Relaxed point defects in GeSi2O6 (P42/mnm)

Each is one defect in a periodic cell, named by the atoms that it adds and removes. Nearby atoms may have rearranged, and its site needn't be the most stable one. Unless it was free, the lattice is the bulk crystal's, which may come from another functional.

One interstitial O atom (Ge12O73Si24, charge -3, atomic moments summing to 0.9 μB), loosely relaxed in r2SCAN+rVV10:
109
Lattice="-4.2495 8.499 0 -4.2495 -4.2495 -8.2053 -4.2495 -4.2495 8.2053" pbc="T T T"
Si -6.484 2.168 -6.881
O -5.156 -3.378 -6.794
O -7.843 3.385 -6.849
O -7.276 1.26 -5.659
O -2.986 -2.985 -5.578
O -5.559 -1.301 -5.576
O -5.596 -5.5 -5.549
Si -4.288 -4.243 -5.483
Si -8.491 0.05 -5.485
Ge -6.118 2.194 -4.184
O -5.099 -3.415 -4.124
Ge -6.419 -2.105 -4.118
O -3.428 -0.871 -4.109
O -7.713 -0.754 -4.111
O -5.093 0.514 -4.095
O -9.29 0.829 -4.114
O -7.801 3.514 -4.124
Si -4.271 -4.248 -2.773
O -5.573 -5.506 -2.685
O -7.261 -2.974 -2.68
O -9.771 -1.224 -2.699
Si -4.267 -0.067 -2.748
Si -8.468 0.066 -2.731
O -3.026 1.284 -2.669
O -7.226 5.518 -2.679
O -5.549 -1.331 -2.648
O -7.237 1.269 -2.6
O -5.443 3.036 -2.53
O -7.674 3.409 -1.453
Si -6.402 -6.36 -1.383
O -7.678 -5.084 -1.43
O -9.386 -3.389 -1.447
O -5.114 -3.411 -1.449
Si -6.407 -2.141 -1.379
Si -2.14 -2.121 -1.388
Si -10.635 -2.023 -1.386
O -7.678 -0.857 -1.42
O -3.417 -0.86 -1.441
O -5.111 0.813 -1.441
O -9.377 0.873 -1.434
Si -6.377 2.131 -1.403
O -3.347 3.475 -1.393
O -5.097 5.149 -1.406
O -7.188 -7.152 -0.021
O -9.859 -5.587 -0.009
O -5.62 -5.555 -0.027
Ge -8.544 -4.234 -0.003
O -7.17 -2.939 -0.024
O -2.935 -2.906 -0.024
O -5.597 -1.358 -0.013
O -9.871 -1.295 -0.049
O -1.408 -1.303 -0.026
Ge -8.508 0.036 0.004
Ge -4.284 0.005 -0.013
Ge -0.069 0.045 -0.028
O -2.945 1.345 -0.024
O -7.154 1.355 -0.01
O -5.593 2.922 0.006
Ge -8.499 4.241 -0.03
Ge -4.271 4.266 0.005
O -2.943 5.626 -0.037
Si -10.614 2.108 1.342
O -7.697 -5.156 1.384
O -9.344 -3.372 1.432
O -5.062 -3.389 1.385
Si -6.374 -2.174 1.356
Si -2.161 -2.114 1.35
O -7.651 -0.869 1.388
O -3.449 -0.85 1.416
O -5.12 0.848 1.42
O -9.294 0.949 1.376
Si -2.165 2.128 1.354
Si -6.398 2.153 1.371
O -7.662 3.432 1.414
O -3.436 3.392 1.408
O -5.149 5.114 1.405
O -10.083 -0.975 2.354
O -7.08 -3.187 2.577
O -7.228 1.334 2.635
O -5.538 -5.527 2.65
Si -8.484 -4.295 2.715
Si -4.293 -4.225 2.737
O -2.998 -2.957 2.661
O -5.579 -1.29 2.662
Si -4.303 -0.004 2.728
O -3.021 1.282 2.654
O -5.525 3.006 2.669
Si -8.533 -0.195 2.776
O -8.488 -1.735 3.519
O -5.082 -3.441 4.089
Ge -2.148 -2.114 4.088
Ge -6.66 -2.01 4.064
O -3.496 -0.783 4.087
O -9.299 0.735 4.101
O -5.03 0.823 4.102
Ge -10.609 2.077 4.075
Ge -6.402 2.123 4.09
O -7.723 3.491 4.082
O -7.25 -0.264 4.339
Si -4.297 -4.211 5.428
O -3.003 -2.943 5.516
O -5.494 -1.33 5.538
Si -4.301 -0.019 5.468
Si -8.432 0.083 5.511
O -9.779 2.96 5.515
O -7.303 1.502 5.61
O -5.155 -3.393 6.753
Si -6.387 -2.103 6.805
O -7.683 3.501 6.77

One interstitial Si atom (Ge12O72Si25, charge +4), loosely relaxed in r2SCAN+rVV10:
109
Lattice="-4.2495 8.499 0 -4.2495 -4.2495 -8.2053 -4.2495 -4.2495 8.2053" pbc="T T T"
O -5.106 -3.372 -6.781
Si -6.397 -2.072 -6.826
Si -6.405 2.061 -6.796
O -7.598 3.472 -6.826
O -9.754 2.983 -5.555
Si -4.244 -4.207 -5.474
O -2.98 -2.907 -5.536
O -5.547 -1.272 -5.529
Si -8.507 0.018 -5.451
O -7.261 1.304 -5.513
Si -4.301 -0.008 -5.437
Ge -6.365 -6.348 -4.122
O -5.054 -3.444 -4.12
Ge -6.413 -2.129 -4.129
O -7.712 -0.769 -4.081
O -3.477 -0.784 -4.091
O -9.305 0.797 -4.074
O -5.093 0.775 -4.076
Ge -6.392 2.136 -4.096
O -7.689 3.499 -4.12
Si -4.23 -4.209 -2.77
O -5.507 -5.484 -2.696
O -7.262 -3.01 -2.709
O -2.984 -2.945 -2.679
O -5.533 -1.331 -2.674
Si -8.509 0.003 -2.715
Si -4.289 -0.032 -2.735
O -5.507 2.974 -2.686
O -9.771 -1.284 -2.649
O -7.263 1.319 -2.627
O -3.038 1.295 -2.636
Si -6.417 -6.193 -1.451
Si -6.369 -2.289 -1.452
O -7.693 -5.067 -1.423
O -9.376 -3.395 -1.439
O -5.097 -3.422 -1.435
O -7.609 -0.888 -1.433
O -3.413 -0.844 -1.433
O -9.414 0.847 -1.382
Si -6.381 2.273 -1.4
O -3.406 3.438 -1.434
O -7.644 3.464 -1.447
O -5.114 5.099 -1.436
Si -6.378 6.349 -1.38
O -5.225 0.781 -1.337
O -9.845 -5.558 0.002
O -5.625 -5.537 0.002
Ge -8.556 -4.218 0.002
O -7.155 -2.947 0.002
O -2.941 -2.901 0.002
O -9.824 -1.357 0.002
O -5.586 -1.365 0.002
O -1.378 -1.36 0.002
Ge -6.905 -0.122 0.001
Ge -4.084 0.04 0.003
Ge -0.167 -0.035 0.002
Si -10.011 0.233 0.002
O -11.346 1.288 0
O -2.909 1.393 0.002
O -7.278 1.552 0.002
O -5.573 2.955 0.002
Ge -8.483 4.262 0.002
Ge -4.251 4.275 0.002
O -2.929 5.602 0.002
O -5.225 0.781 1.342
O -7.693 -5.067 1.427
O -9.376 -3.395 1.442
O -5.097 -3.421 1.439
O -7.609 -0.887 1.435
O -3.413 -0.844 1.437
O -9.414 0.847 1.386
Si -6.381 2.272 1.404
O -3.406 3.439 1.438
O -5.114 5.098 1.44
Si -6.378 6.349 1.384
Si -6.415 -6.192 1.454
Si -6.369 -2.288 1.456
O -7.644 3.465 1.451
O -7.263 1.319 2.631
O -3.037 1.295 2.64
O -5.507 -5.484 2.7
O -7.261 -3.01 2.712
O -2.984 -2.945 2.682
O -9.771 -1.283 2.653
O -5.534 -1.331 2.678
Si -8.508 0.002 2.72
Si -4.289 -0.032 2.739
O -5.507 2.974 2.69
Si -4.231 -4.209 2.773
Ge -6.365 -6.348 4.126
O -5.054 -3.444 4.124
Ge -6.413 -2.129 4.133
O -7.712 -0.769 4.086
O -3.477 -0.784 4.095
O -9.305 0.797 4.078
O -5.094 0.775 4.079
Ge -6.392 2.136 4.1
O -7.689 3.499 4.123
Si -4.302 -0.008 5.441
Si -4.245 -4.207 5.478
O -2.981 -2.907 5.539
O -5.547 -1.272 5.533
Si -8.507 0.018 5.455
O -7.261 1.304 5.517
O -9.754 2.983 5.559
O -5.106 -3.372 6.785
Si -6.397 -2.072 6.83
Si -6.405 2.061 6.8
O -7.599 3.471 6.83

One interstitial Si atom (Ge12O72Si25, charge +3, atomic moments summing to 0.8 μB), loosely relaxed in r2SCAN+rVV10:
109
Lattice="-4.2495 8.499 0 -4.2495 -4.2495 -8.2053 -4.2495 -4.2495 8.2053" pbc="T T T"
O -5.079 -3.361 -6.793
Si -6.39 -2.086 -6.835
Si -6.436 2.087 -6.792
O -7.66 3.426 -6.786
O -5.544 -5.498 -5.551
Si -4.259 -4.218 -5.472
O -2.99 -2.912 -5.527
O -5.54 -1.254 -5.539
O -7.249 1.283 -5.513
Si -4.288 0.006 -5.44
O -5.034 -3.437 -4.116
Ge -6.387 -2.123 -4.131
Ge -2.131 -2.098 -4.075
O -7.723 -0.786 -4.12
O -3.482 -0.787 -4.089
O -9.3 0.811 -4.104
O -5.064 0.799 -4.084
Ge -6.395 2.133 -4.092
O -7.712 3.479 -4.112
Si -4.229 -4.221 -2.758
Si -8.513 -0.002 -2.782
O -5.535 -5.461 -2.698
O -7.208 -3.045 -2.714
O -2.98 -2.96 -2.668
O -9.809 -1.26 -2.67
O -5.51 -1.318 -2.688
Si -4.264 -0.004 -2.727
O -5.528 2.996 -2.685
Si -4.263 4.263 -2.725
O -7.242 1.292 -2.647
O -2.979 1.279 -2.647
O -7.619 -0.955 -1.605
Si -6.427 -6.207 -1.457
Si -6.343 -2.252 -1.459
O -9.411 0.888 -1.481
O -7.697 -5.072 -1.406
O -9.361 -3.357 -1.439
O -5.08 -3.402 -1.41
Si -2.143 -2.132 -1.369
O -3.441 -0.855 -1.409
O -5.125 0.854 -1.417
Si -6.333 2.209 -1.394
O -7.651 3.414 -1.442
O -3.413 3.423 -1.429
O -5.105 5.118 -1.432
O -5.618 -5.559 0.002
O -9.853 -5.544 0.002
Ge -8.565 -4.199 0.002
O -7.167 -2.907 0.002
O -2.923 -2.919 0.002
O -9.924 -1.317 0.002
O -1.381 -1.343 0.002
O -5.747 -1.215 0.002
Ge -7.443 -0.249 0.002
Ge -0.116 -0.047 0.002
Ge -4.192 0.062 0.002
Si -9.766 0.297 0.002
O -11.259 1.214 0.002
O -2.901 1.367 0.002
O -7.116 1.469 0.002
O -5.56 2.97 0.002
Ge -8.458 4.237 0.002
Ge -4.253 4.275 0.002
O -2.927 5.585 0.002
O -7.697 -5.072 1.41
O -9.361 -3.357 1.443
O -5.08 -3.402 1.413
Si -2.142 -2.132 1.373
O -3.441 -0.855 1.413
O -5.125 0.854 1.421
Si -6.333 2.209 1.398
O -7.651 3.414 1.446
O -3.412 3.423 1.434
O -5.105 5.117 1.436
Si -6.427 -6.207 1.461
Si -6.343 -2.252 1.462
O -9.411 0.888 1.485
O -7.619 -0.955 1.609
O -5.535 -5.461 2.702
O -7.208 -3.045 2.718
O -2.98 -2.96 2.672
O -9.809 -1.26 2.674
O -5.51 -1.319 2.692
Si -4.264 -0.004 2.731
O -7.242 1.292 2.651
O -2.979 1.279 2.651
O -5.528 2.996 2.689
Si -4.262 4.263 2.729
Si -4.228 -4.221 2.762
Si -8.513 -0.002 2.786
O -5.034 -3.437 4.12
Ge -6.387 -2.124 4.135
Ge -2.132 -2.098 4.079
O -7.723 -0.785 4.124
O -3.482 -0.787 4.093
O -9.3 0.811 4.107
O -5.064 0.799 4.088
Ge -6.395 2.133 4.096
O -7.712 3.479 4.116
Si -4.288 0.006 5.444
Si -4.259 -4.219 5.476
O -2.99 -2.912 5.531
O -5.54 -1.254 5.543
O -7.249 1.283 5.517
O -5.544 -5.498 5.555
O -5.079 -3.361 6.797
Si -6.39 -2.086 6.839
Si -6.436 2.087 6.796
O -7.66 3.426 6.789

One interstitial Ge atom (Ge13O72Si24, charge +4), loosely relaxed in r2SCAN+rVV10:
109
Lattice="-4.2495 8.499 0 -4.2495 -4.2495 -8.2053 -4.2495 -4.2495 8.2053" pbc="T T T"
O -5.159 -3.41 -6.772
Si -6.385 1.993 -6.841
O -7.74 3.412 -6.797
O -5.582 -5.55 -5.53
O -5.598 -1.28 -5.529
O -7.239 1.274 -5.537
Si -4.466 -4.275 -5.392
O -3.078 -3.074 -5.441
Si -4.397 -0.034 -5.43
Ge -6.394 -6.394 -4.063
O -5.128 -3.473 -4.063
Ge -6.446 -2.122 -4.084
Ge -2.146 -2.135 -4.121
O -7.752 -0.799 -4.096
O -3.513 -0.817 -4.136
O -9.3 0.801 -4.098
O -5.059 0.83 -4.125
Ge -6.437 2.143 -4.096
O -7.816 3.406 -4.102
Si -4.279 -4.271 -2.735
O -5.542 -1.29 -2.683
Si -8.517 0.004 -2.734
Si -4.262 -0.018 -2.743
O -7.211 1.234 -2.67
O -2.99 1.257 -2.712
O -5.538 2.975 -2.711
Si -4.26 4.247 -2.743
O -7.226 5.488 -2.707
O -5.567 -5.53 -2.631
O -7.218 -3.02 -2.643
O -9.809 -1.243 -2.64
O -7.63 3.336 -1.478
O -7.711 -5.128 -1.396
O -5.043 -3.415 -1.415
O -9.366 -3.343 -1.428
Si -6.326 -2.19 -1.385
O -7.655 -0.93 -1.432
O -3.415 -0.881 -1.449
O -5.079 0.832 -1.444
O -9.315 0.87 -1.371
Si -6.324 2.085 -1.394
Si -2.191 2.139 -1.396
O -3.436 3.395 -1.443
O -5.108 5.102 -1.448
Si -6.395 6.352 -1.415
Si -6.402 -6.378 -1.347
Ge -0.236 0.006 -0.079
O -11.487 1.238 -0.06
Ge -8.315 4.194 -0.072
O -9.899 -5.59 -0.002
O -5.636 -5.463 0.022
Ge -8.648 -4.255 -0.049
O -5.597 -1.361 -0.007
O -1.392 -1.365 -0.014
Ge -8.346 -0.022 -0.049
Ge -4.234 -0.022 -0.014
O -7.091 1.305 -0.006
O -2.934 1.32 -0.016
O -5.584 2.911 -0.013
Ge -4.281 4.246 -0.013
O -7.153 5.565 -0.007
O -2.915 5.578 -0.008
O -7.098 -3.056 0.071
O -9.919 -1.214 0.076
O -7.809 -5.127 1.434
Si -6.252 -4.731 1.385
O -5.089 -3.492 1.407
O -9.355 -3.377 1.438
Si -6.383 -2.026 1.362
O -7.654 -0.91 1.44
O -3.415 -0.887 1.422
Ge -10.752 0.491 1.368
O -5.078 0.816 1.421
O -9.093 0.911 1.436
Si -6.305 2.095 1.369
Si -2.203 2.127 1.368
O -7.628 3.361 1.437
O -3.43 3.409 1.422
O -5.105 5.109 1.423
Si -6.393 6.352 1.368
O -7.124 -3.118 2.6
O -9.887 -1.16 2.6
O -5.537 -5.42 2.699
O -5.523 -1.31 2.665
Si -4.231 -0.015 2.733
O -7.134 1.241 2.686
O -2.998 1.263 2.675
O -5.52 2.968 2.676
Si -4.283 4.24 2.734
O -7.213 5.505 2.668
Si -8.345 0.01 2.778
Si -8.33 4.229 2.807
O -4.97 -3.453 4.097
Ge -6.332 -2.173 4.109
O -7.71 -0.855 4.085
O -3.473 -0.826 4.106
O -9.256 0.804 4.054
O -5.013 0.777 4.109
Ge -6.317 2.101 4.124
O -7.673 3.416 4.13
O -5.554 -5.53 5.493
O -5.557 -1.262 5.531
Si -4.256 -0.02 5.468
O -7.224 1.261 5.52
Si -8.503 4.232 5.466
O -7.216 5.492 5.563
O -5.165 -3.385 6.714
Si -6.444 2.158 6.821
O -7.738 3.374 6.787

One interstitial Ge atom (Ge13O72Si24, charge +2), loosely relaxed in r2SCAN+rVV10:
109
Lattice="-4.2495 8.499 0 -4.2495 -4.2495 -8.2053 -4.2495 -4.2495 8.2053" pbc="T T T"
O -5.097 -3.384 -6.792
Si -6.452 2.053 -6.8
O -7.666 3.408 -6.774
O -5.552 -5.515 -5.55
Si -4.27 -4.232 -5.469
O -3.046 -2.907 -5.5
O -5.54 -1.279 -5.536
O -7.258 1.266 -5.513
Si -4.288 -0.015 -5.439
O -5.052 -3.455 -4.114
Ge -6.394 -2.136 -4.127
Ge -2.143 -2.114 -4.068
O -7.726 -0.796 -4.13
O -3.485 -0.796 -4.081
O -9.309 0.795 -4.129
O -5.068 0.781 -4.085
Ge -6.393 2.124 -4.097
O -7.719 3.467 -4.11
Si -4.249 -4.236 -2.757
Si -8.517 -0.001 -2.795
O -5.573 -5.441 -2.714
O -7.215 -3.061 -2.714
O -2.998 -2.972 -2.659
O -9.806 -1.288 -2.66
O -5.49 -1.345 -2.695
Si -4.267 -0.019 -2.726
O -7.231 1.287 -2.66
O -5.528 2.982 -2.682
Si -4.269 4.249 -2.712
O -2.986 1.264 -2.645
O -7.576 -0.949 -1.65
O -9.457 0.948 -1.649
Si -6.431 -6.249 -1.462
Si -6.356 -2.252 -1.463
O -7.692 -5.086 -1.402
O -9.375 -3.401 -1.442
O -5.096 -3.415 -1.402
Si -2.145 -2.144 -1.363
O -3.442 -0.867 -1.403
O -5.122 0.839 -1.42
Si -2.144 2.143 -1.362
Si -6.335 2.196 -1.395
O -7.662 3.4 -1.443
O -3.418 3.4 -1.429
O -5.12 5.098 -1.429
O -9.856 -5.567 0.005
O -5.601 -5.6 0.005
Ge -8.563 -4.218 0.005
O -7.187 -2.9 0.005
O -2.932 -2.933 0.005
O -9.973 -1.468 0.006
O -1.374 -1.355 0.005
O -5.75 -1.228 0.006
Ge -7.462 -0.263 0.005
Ge -4.203 0.045 0.005
Ge -0.085 -0.047 0.005
Ge -9.575 0.259 0.006
O -11.287 1.227 0.005
O -2.915 1.353 0.005
O -7.065 1.467 0.005
O -5.559 2.967 0.005
Ge -8.474 4.217 0.005
Ge -4.269 4.249 0.004
O -2.979 5.53 0.005
O -7.691 -5.086 1.412
O -5.095 -3.415 1.411
Si -2.145 -2.144 1.373
O -3.442 -0.867 1.413
O -5.122 0.84 1.431
Si -2.144 2.143 1.372
Si -6.336 2.196 1.406
O -3.418 3.401 1.439
O -5.12 5.097 1.439
Si -6.431 -6.25 1.472
O -9.374 -3.401 1.453
Si -6.355 -2.252 1.473
O -7.662 3.4 1.452
O -7.578 -0.949 1.66
O -9.457 0.947 1.659
O -5.572 -5.441 2.724
O -7.214 -3.06 2.724
O -2.997 -2.972 2.669
O -9.806 -1.288 2.671
O -5.491 -1.345 2.705
Si -4.267 -0.02 2.737
O -7.23 1.287 2.671
O -2.986 1.264 2.655
O -5.528 2.983 2.692
Si -4.269 4.249 2.723
Si -4.249 -4.236 2.766
Si -8.518 -0.001 2.804
O -5.052 -3.455 4.124
Ge -6.394 -2.136 4.137
Ge -2.143 -2.115 4.077
O -7.727 -0.796 4.14
O -3.486 -0.796 4.091
O -9.309 0.795 4.139
O -5.068 0.781 4.095
Ge -6.392 2.125 4.108
O -7.719 3.467 4.12
Si -4.288 -0.015 5.449
Si -4.27 -4.231 5.478
O -3.046 -2.907 5.511
O -5.54 -1.279 5.546
O -7.258 1.266 5.523
O -5.552 -5.514 5.56
O -5.096 -3.384 6.802
Si -6.452 2.053 6.811
O -7.666 3.409 6.785

One interstitial Ge atom (Ge13O72Si24, charge +3, atomic moments summing to 0.8 μB), loosely relaxed in r2SCAN+rVV10:
109
Lattice="-4.2495 8.499 0 -4.2495 -4.2495 -8.2053 -4.2495 -4.2495 8.2053" pbc="T T T"
O -5.092 -3.383 -6.788
Si -6.442 2.045 -6.793
O -7.64 3.419 -6.792
O -5.541 -5.515 -5.554
Si -4.26 -4.229 -5.472
O -3.012 -2.915 -5.514
O -5.546 -1.281 -5.534
O -7.261 1.269 -5.511
Si -4.298 -0.019 -5.434
O -5.045 -3.45 -4.116
Ge -6.399 -2.142 -4.129
Ge -2.139 -2.109 -4.067
O -7.727 -0.798 -4.119
O -3.493 -0.801 -4.079
O -9.309 0.797 -4.119
O -5.074 0.779 -4.082
Ge -6.394 2.124 -4.098
O -7.713 3.469 -4.113
Si -4.239 -4.232 -2.761
Si -8.518 -0.001 -2.796
O -5.558 -5.448 -2.712
O -7.228 -3.053 -2.712
O -2.991 -2.97 -2.662
O -9.804 -1.282 -2.657
O -5.525 -1.337 -2.681
Si -4.278 -0.021 -2.724
O -7.232 1.28 -2.658
O -5.527 2.979 -2.685
Si -4.269 4.249 -2.716
O -2.997 1.265 -2.641
O -7.631 -0.951 -1.586
O -9.404 0.949 -1.586
Si -6.433 -6.219 -1.461
Si -6.354 -2.282 -1.462
O -7.697 -5.08 -1.407
O -9.377 -3.405 -1.446
O -5.089 -3.421 -1.407
O -3.446 -0.867 -1.407
O -5.147 0.829 -1.403
Si -2.145 2.146 -1.364
Si -6.345 2.204 -1.403
O -7.659 3.403 -1.446
O -3.419 3.404 -1.426
O -5.119 5.094 -1.427
Si -6.393 6.353 -1.364
O -9.855 -5.568 0.005
O -5.61 -5.582 0.005
Ge -8.571 -4.222 0.005
O -7.176 -2.919 0.005
O -2.932 -2.931 0.005
O -9.883 -1.479 0.005
O -1.379 -1.356 0.005
O -5.729 -1.251 0.005
Ge -7.339 -0.254 0.005
Ge -0.108 -0.05 0.005
Ge -4.18 0.049 0.005
Ge -9.697 0.251 0.005
O -11.307 1.248 0.005
O -2.91 1.355 0.005
O -7.153 1.477 0.005
O -5.576 2.947 0.005
Ge -8.465 4.22 0.005
Ge -4.269 4.249 0.005
O -2.962 5.551 0.005
O -7.698 -5.08 1.417
O -5.089 -3.421 1.417
O -3.446 -0.867 1.417
O -5.147 0.829 1.413
Si -2.145 2.145 1.375
Si -6.345 2.204 1.413
O -3.419 3.404 1.436
O -5.119 5.094 1.437
Si -6.393 6.353 1.375
Si -6.433 -6.219 1.472
O -9.377 -3.404 1.456
Si -6.353 -2.282 1.472
O -7.659 3.403 1.456
O -7.631 -0.951 1.597
O -9.404 0.948 1.596
O -5.558 -5.448 2.722
O -7.228 -3.053 2.723
O -2.991 -2.97 2.672
O -9.804 -1.282 2.668
O -5.524 -1.337 2.692
Si -4.278 -0.021 2.734
O -7.232 1.28 2.668
O -2.997 1.265 2.652
O -5.526 2.979 2.695
Si -4.269 4.249 2.726
Si -4.239 -4.232 2.772
Si -8.518 -0.001 2.806
O -5.044 -3.45 4.126
Ge -6.398 -2.142 4.139
Ge -2.139 -2.108 4.077
O -7.727 -0.799 4.129
O -3.493 -0.801 4.089
O -9.309 0.797 4.129
O -5.075 0.779 4.093
Ge -6.393 2.124 4.108
O -7.713 3.469 4.123
Si -4.298 -0.019 5.444
Si -4.26 -4.23 5.482
O -3.012 -2.915 5.524
O -5.546 -1.281 5.544
O -7.261 1.269 5.521
O -5.541 -5.515 5.564
O -5.092 -3.383 6.798
Si -6.442 2.044 6.803
O -7.64 3.419 6.803

O in place of one Si atom (Ge12O73Si23, charge -2), loosely relaxed in r2SCAN+rVV10:
108
Lattice="-4.2495 8.499 0 -4.2495 -4.2495 -8.2053 -4.2495 -4.2495 8.2053" pbc="T T T"
O -5.218 -3.407 -6.89
O -7.558 3.313 -6.9
O -5.145 -4.116 -5.597
O -2.912 -2.898 -5.575
O -9.76 2.798 -5.604
O -5.545 -1.28 -5.549
Si -8.491 0.025 -5.475
Si -4.269 0.007 -5.468
O -7.221 1.259 -5.541
Ge -2.171 -2.167 -4.149
Ge -6.362 -2.114 -4.083
O -7.709 -0.782 -4.106
O -3.478 -0.766 -4.098
O -9.296 0.78 -4.1
O -5.058 0.812 -4.108
Ge -6.446 2.2 -4.112
O -7.696 3.425 -3.985
O -5.025 -3.28 -3.885
Si -8.459 4.244 -2.79
O -5.551 -5.533 -2.666
Si -8.482 -4.247 -2.732
O -7.257 -2.947 -2.653
O -9.75 -1.294 -2.685
Si -8.477 0.003 -2.728
Si -4.272 0.017 -2.744
O -7.203 1.244 -2.651
O -2.96 1.276 -2.674
O -5.49 2.957 -2.656
O -5.563 -1.214 -2.635
O -7.182 5.536 -2.65
Si -6.377 -6.375 -1.362
O -7.649 -5.092 -1.425
O -9.345 -3.431 -1.443
O -5.098 -3.404 -1.411
Si -6.361 -2.13 -1.366
Si -2.112 -2.109 -1.398
O -7.646 -0.848 -1.421
O -3.4 -0.832 -1.437
O -9.35 0.839 -1.431
O -5.087 0.862 -1.424
Si -6.374 2.129 -1.378
O -7.649 3.394 -1.409
O -3.378 3.399 -1.447
O -5.076 5.1 -1.443
O -7.168 -7.146 -0.003
O -9.834 -5.598 0.005
Ge -4.263 -4.261 -0.012
Ge -8.499 -4.241 0.007
O -7.162 -2.903 0.002
O -2.928 -2.917 -0.027
O -9.768 -1.385 -0.042
O -5.576 -1.333 0.007
Ge -8.493 -0.01 -0.001
Ge -4.25 0.003 -0.01
O -7.152 1.333 -0.001
O -2.961 1.373 -0.014
O -9.835 2.908 0.008
O -5.57 2.907 -0.005
Ge -4.241 4.253 -0.027
O -2.87 5.526 -0.043
O -5.589 7.145 -0.018
Ge -12.645 -0.077 0.051
Si -10.644 -2.1 1.349
Si -6.405 6.326 1.316
Si -6.375 -6.376 1.4
O -7.649 -5.057 1.425
O -9.353 -3.4 1.427
O -5.089 -3.391 1.423
Si -6.367 -2.126 1.371
O -7.628 -0.847 1.432
O -3.384 -0.834 1.425
O -9.313 0.844 1.414
O -5.102 0.839 1.426
Si -6.375 2.13 1.362
Si -2.197 2.178 1.364
O -7.631 3.412 1.419
O -3.414 3.42 1.418
O -5.119 5.059 1.402
O -7.214 -2.965 2.673
O -2.991 -2.987 2.666
O -9.749 -1.292 2.666
O -5.505 -1.282 2.673
Si -8.515 -0.015 2.729
Si -4.247 0.01 2.728
O -7.215 1.281 2.668
O -3.025 1.33 2.673
O -9.724 3.013 2.674
O -5.514 2.967 2.669
Si -8.5 4.241 2.735
O -5.026 -3.453 4.11
Ge -6.366 -2.131 4.102
O -7.686 -0.792 4.095
O -3.43 -0.77 4.088
O -9.264 0.781 4.102
O -5.041 0.771 4.102
Ge -6.371 2.126 4.095
O -7.688 3.471 4.106
Ge -6.377 6.362 4.114
O -5.525 -5.526 5.503
O -2.987 -2.973 5.538
O -5.497 -1.299 5.53
Si -8.493 -0.015 5.459
O -7.204 1.266 5.516
Si -8.508 4.233 5.483
O -7.627 3.378 6.744
O -5.086 -3.435 6.808
Si -6.352 -2.148 6.834
Si -6.352 2.105 6.822

O in place of one Si atom (Ge12O73Si23, charge -4), loosely relaxed in r2SCAN+rVV10:
108
Lattice="-4.2495 8.499 0 -4.2495 -4.2495 -8.2053 -4.2495 -4.2495 8.2053" pbc="T T T"
Ge -8.479 4.17 -7.977
O -4.963 -2.694 -7.108
O -7.453 3.264 -6.895
Si -6.428 -1.98 -6.85
O -5.189 -4.024 -6.431
O -7.149 5.591 -5.562
O -5.601 -1.144 -5.482
Si -4.266 0.015 -5.451
O -7.194 1.218 -5.525
O -9.813 2.731 -5.53
Si -8.493 0.014 -5.45
Ge -6.302 -2.176 -4.098
Ge -2.176 -2.172 -4.134
O -7.714 -0.834 -4.089
O -3.473 -0.765 -4.089
O -9.284 0.737 -4.07
O -5.025 0.842 -4.078
Ge -10.609 2.109 -4.106
Ge -6.449 2.186 -4.108
O -5.082 -3.405 -3.963
O -7.684 3.405 -3.988
Si -8.51 4.233 -2.842
Si -8.477 -4.236 -2.732
O -9.778 -1.287 -2.671
Si -8.466 -0.029 -2.729
Si -4.267 0.018 -2.729
O -2.956 1.276 -2.66
O -5.507 2.951 -2.653
Si -4.262 4.223 -2.741
O -7.242 -2.958 -2.646
O -5.541 -1.227 -2.635
O -7.19 1.218 -2.645
O -9.805 2.935 -2.642
O -7.212 5.535 -2.648
O -9.315 -3.383 -1.47
O -3.441 3.378 -1.463
O -7.663 -5.113 -1.415
O -5.102 -3.41 -1.408
Si -6.348 -2.137 -1.37
O -7.633 -0.863 -1.419
O -3.399 -0.833 -1.421
O -9.325 0.821 -1.429
O -5.08 0.861 -1.407
Si -10.624 2.089 -1.354
Si -6.386 2.126 -1.376
O -7.658 3.381 -1.412
O -5.098 5.084 -1.444
Si -6.379 6.365 -1.373
O -9.997 -5.34 -0.096
Ge -8.505 -4.229 -0.007
O -7.156 -2.902 0.003
O -2.936 -2.936 0.006
O -9.734 -1.413 -0.048
O -5.572 -1.332 0.01
Ge -8.492 -0.025 0.002
Ge -4.227 0.009 0.009
O -11.351 1.292 0.001
O -7.148 1.314 0.005
O -2.932 1.381 0.003
O -9.835 2.901 0.012
O -5.586 2.9 0.001
Ge -8.509 4.231 -0.013
Ge -4.251 4.254 -0.025
O -2.858 5.498 -0.045
O -5.597 7.087 -0.017
O -7.639 -5.033 1.425
O -9.321 -3.376 1.435
O -5.111 -3.412 1.427
Si -10.598 -2.14 1.354
Si -6.353 -2.133 1.375
O -7.619 -0.857 1.437
O -3.418 -0.862 1.434
O -9.297 0.831 1.428
O -5.095 0.847 1.436
Si -10.639 2.108 1.396
Si -6.382 2.123 1.372
O -7.654 3.375 1.425
O -3.453 3.411 1.432
O -5.115 5.029 1.408
Si -6.377 6.326 1.397
O -2.978 1.326 2.648
O -7.209 -2.964 2.686
O -9.716 -1.315 2.688
O -5.507 -1.281 2.682
Si -8.511 -0.03 2.737
Si -4.209 0.018 2.734
O -7.213 1.262 2.679
O -9.735 3.004 2.685
O -5.536 2.964 2.68
O -7.298 5.449 2.689
Si -8.513 4.226 2.758
O -5.046 -3.474 4.142
Ge -6.356 -2.135 4.112
O -7.686 -0.796 4.107
O -3.454 -0.778 4.108
O -9.266 0.773 4.11
O -5.029 0.792 4.097
Ge -6.381 2.124 4.109
O -7.717 3.438 4.139
O -5.54 -5.539 5.529
O -5.513 -1.277 5.528
O -7.212 1.254 5.529
Si -8.513 4.227 5.544
O -7.23 5.506 5.545
O -5.092 -3.414 6.835
Si -6.348 -2.126 6.844
Si -6.377 2.121 6.835
O -7.655 3.373 6.804
